Relaxed surfaces of InAu3Pt4 (P4/mmm)

Miller indices refer to the conventional cell with roughly a = 4.1 Å, c = 7.9 Å. A slab's termination, or an adsorbate's site, needn't be the most stable one. Unless it was free, the lattice is the bulk crystal's, which may come from another functional.

A (112) slab (15 Au, 5 In and 20 Pt atoms), relaxed in r2SCAN:
40
Lattice="5.8 0 0 0 9.7879 0 0 0 23.6992" pbc="T T F"
Au 0 7.94 7.006
In 2.9 7.938 7.068
Au 0 3.028 7.156
Au 2.9 3.046 7.2
Pt 1.428 5.48 7.217
Pt 4.372 5.48 7.217
Pt 1.45 0.547 7.282
Pt 4.35 0.547 7.282
In 0 6.321 9.447
Au 2.9 6.3 9.479
Pt 1.45 8.717 9.513
Pt 4.35 8.717 9.513
Au 0 1.416 9.569
Au 2.9 1.414 9.558
Pt 1.444 3.854 9.578
Pt 4.356 3.854 9.578
Au 0 4.633 11.85
In 2.9 4.633 11.85
Pt 1.446 7.068 11.787
Pt 4.354 7.068 11.787
Au 0 9.527 11.85
Au 2.9 9.527 11.85
Pt 1.446 2.197 11.912
Pt 4.354 2.197 11.912
Pt 1.444 5.411 14.121
Pt 4.356 5.411 14.121
Au 0 7.849 14.13
Au 2.9 7.852 14.141
Pt 1.45 0.548 14.186
Pt 4.35 0.548 14.186
Au 2.9 2.966 14.22
In 0 2.945 14.252
Pt 1.45 8.718 16.418
Pt 4.35 8.718 16.418
Pt 1.428 3.785 16.482
Pt 4.372 3.785 16.482
Au 0 6.238 16.544
Au 2.9 6.219 16.5
In 2.9 1.328 16.631
Au 0 1.325 16.693

A (111) slab (24 Au, 8 In and 32 Pt atoms), relaxed in r2SCAN:
64
Lattice="5.8 0 0 0 16.8016 0 0 0 25.2268" pbc="T T F"
Au 0 3.393 7.285
Au 2.9 3.451 7.31
Au 2.9 7.002 8.019
Pt 1.455 1.178 8.121
Pt 4.345 1.178 8.121
Pt 1.467 9.326 8.08
Pt 4.333 9.326 8.08
In 0 7.09 8.273
Au 0 15.686 8.39
In 2.9 15.699 8.487
Pt 1.438 4.95 9.147
Pt 4.362 4.95 9.147
Pt 1.438 13.496 9.243
Pt 4.362 13.496 9.243
Au 0 11.151 9.572
Au 2.9 11.134 9.677
Au 0 2.685 10.083
Au 2.9 2.687 10.068
Pt 1.453 8.679 10.586
Pt 4.347 8.679 10.586
Pt 1.45 0.297 10.723
Pt 4.35 0.297 10.723
Au 0 6.343 11.149
In 2.9 6.347 11.088
In 0 14.811 11.244
Au 2.9 14.789 11.311
Pt 1.444 12.435 11.86
Pt 4.356 12.435 11.86
Pt 1.441 4.104 12.063
Pt 4.359 4.104 12.063
Au 0 10.106 12.487
Au 2.9 10.113 12.487
Au 0 1.683 12.74
Au 2.9 1.69 12.739
Pt 1.459 7.692 13.164
Pt 4.341 7.692 13.164
Pt 1.456 16.163 13.367
Pt 4.344 16.163 13.367
Au 0 13.809 13.916
In 2.9 13.787 13.982
In 0 5.449 14.139
Au 2.9 5.453 14.078
Pt 1.45 11.5 14.504
Pt 4.35 11.5 14.504
Pt 1.447 3.117 14.641
Pt 4.353 3.117 14.641
Au 2.9 9.111 15.144
Au 0 9.109 15.159
Au 0 0.662 15.55
Au 2.9 0.645 15.655
Pt 1.462 15.102 15.984
Pt 4.337 15.102 15.984
Pt 1.462 6.846 16.079
Pt 4.338 6.846 16.079
In 0 12.899 16.74
Au 2.9 12.912 16.837
In 2.9 4.707 16.954
Pt 1.433 2.47 17.147
Pt 4.367 2.47 17.147
Pt 1.445 10.618 17.106
Pt 4.355 10.618 17.106
Au 0 4.794 17.208
Au 0 8.345 17.917
Au 2.9 8.403 17.942

A (110) slab (12 Au, 4 In and 16 Pt atoms), relaxed in r2SCAN:
32
Lattice="5.8 0 0 0 7.8844 0 0 0 25.9399" pbc="T T F"
Pt 1.426 6.059 7.651
Pt 4.374 6.059 7.651
Au 0 0.445 8.224
In 2.9 0.256 8.493
Au 0 3.851 8.513
Au 2.9 3.886 8.478
Pt 1.453 2.01 9.986
Pt 4.347 2.01 9.986
Pt 1.446 5.901 10.236
Pt 4.353 5.901 10.236
In 0 0.047 11.409
Au 2.9 0.045 11.475
Au 0 3.886 11.529
Au 2.9 3.891 11.556
Pt 1.453 1.921 12.967
Pt 4.347 1.921 12.967
Pt 1.447 5.963 12.973
Pt 4.353 5.963 12.973
Au 0 3.993 14.384
Au 2.9 3.999 14.411
Au 0 7.84 14.465
In 2.9 7.838 14.53
Pt 1.454 1.983 15.704
Pt 4.346 1.983 15.704
Pt 1.447 5.875 15.954
Pt 4.353 5.875 15.954
Au 2.9 4.034 17.427
In 0 7.629 17.447
Au 0 3.999 17.462
Au 2.9 7.44 17.716
Pt 1.474 1.825 18.289
Pt 4.326 1.825 18.289

A (113) slab (36 Au, 12 In and 48 Pt atoms), relaxed in r2SCAN:
96
Lattice="5.8 0 0 0 23.4821 0 0 0 26.0244" pbc="T T F"
Au 0 2.915 7.338
Au 2.9 2.961 7.38
Pt 1.415 5.287 7.657
Pt 4.385 5.287 7.657
Pt 1.485 16.816 7.872
Pt 4.315 16.816 7.872
Au 0 7.628 7.981
In 2.9 7.574 8.033
Au 2.9 19.21 7.957
In 0 19.143 8.085
Pt 1.459 9.839 8.704
Pt 4.341 9.839 8.704
Pt 1.452 21.419 8.734
Pt 4.348 21.419 8.734
Au 2.9 0.348 8.906
Au 0 0.346 8.972
Au 0 12.212 9.029
Au 2.9 12.23 9.078
Pt 1.434 14.564 9.529
Pt 4.366 14.564 9.529
Pt 1.445 2.684 9.686
Pt 4.355 2.684 9.686
Au 2.9 5.205 10.025
In 0 5.26 10.009
In 2.9 17.059 10.139
Au 0 16.96 10.167
Pt 1.454 7.634 10.526
Pt 4.346 7.634 10.526
Pt 1.441 19.393 10.628
Pt 4.359 19.393 10.628
Au 0 10.087 11.093
Au 2.9 10.094 11.086
Au 0 21.831 11.121
Au 2.9 21.826 11.141
Pt 1.451 0.705 11.602
Pt 4.349 0.705 11.602
Pt 1.441 12.496 11.575
Pt 4.359 12.496 11.575
Au 0 3.143 12.026
In 2.9 3.128 12.043
In 0 14.848 12.027
Au 2.9 14.878 11.987
Pt 1.45 5.535 12.432
Pt 4.349 5.535 12.432
Pt 1.452 17.27 12.524
Pt 4.348 17.27 12.524
Au 0 7.938 12.967
Au 2.9 7.935 12.961
Au 0 19.689 13.063
Au 2.9 19.686 13.057
Pt 1.448 10.355 13.5
Pt 4.352 10.355 13.5
Pt 1.45 22.09 13.592
Pt 4.35 22.09 13.592
In 0 1.014 13.981
Au 2.9 1 13.999
Au 0 12.747 14.037
In 2.9 12.777 13.998
Pt 1.449 3.438 14.422
Pt 4.351 3.438 14.422
Pt 1.459 15.129 14.449
Pt 4.341 15.129 14.449
Au 0 5.799 14.884
Au 2.9 5.794 14.903
Au 0 17.53 14.938
Au 2.9 17.537 14.932
Pt 1.459 8.231 15.396
Pt 4.341 8.231 15.396
Pt 1.446 19.991 15.499
Pt 4.354 19.991 15.499
In 0 10.566 15.885
Au 2.9 10.665 15.858
Au 0 22.42 15.999
In 2.9 22.365 16.015
Pt 1.455 1.459 16.338
Pt 4.345 1.459 16.338
Pt 1.466 13.06 16.495
Pt 4.334 13.06 16.495
Au 0 15.395 16.947
Au 2.9 15.413 16.995
Au 0 3.795 17.118
Au 2.9 3.796 17.052
Pt 1.448 6.206 17.29
Pt 4.352 6.206 17.29
Pt 1.441 17.785 17.32
Pt 4.359 17.785 17.32
In 2.9 8.482 17.94
Au 2.9 19.997 18.043
In 0 20.051 17.991
Au 0 8.414 18.068
Pt 1.415 10.809 18.152
Pt 4.385 10.809 18.152
Pt 1.485 22.338 18.367
Pt 4.315 22.338 18.367
Au 0 1.181 18.644
Au 2.9 1.228 18.686
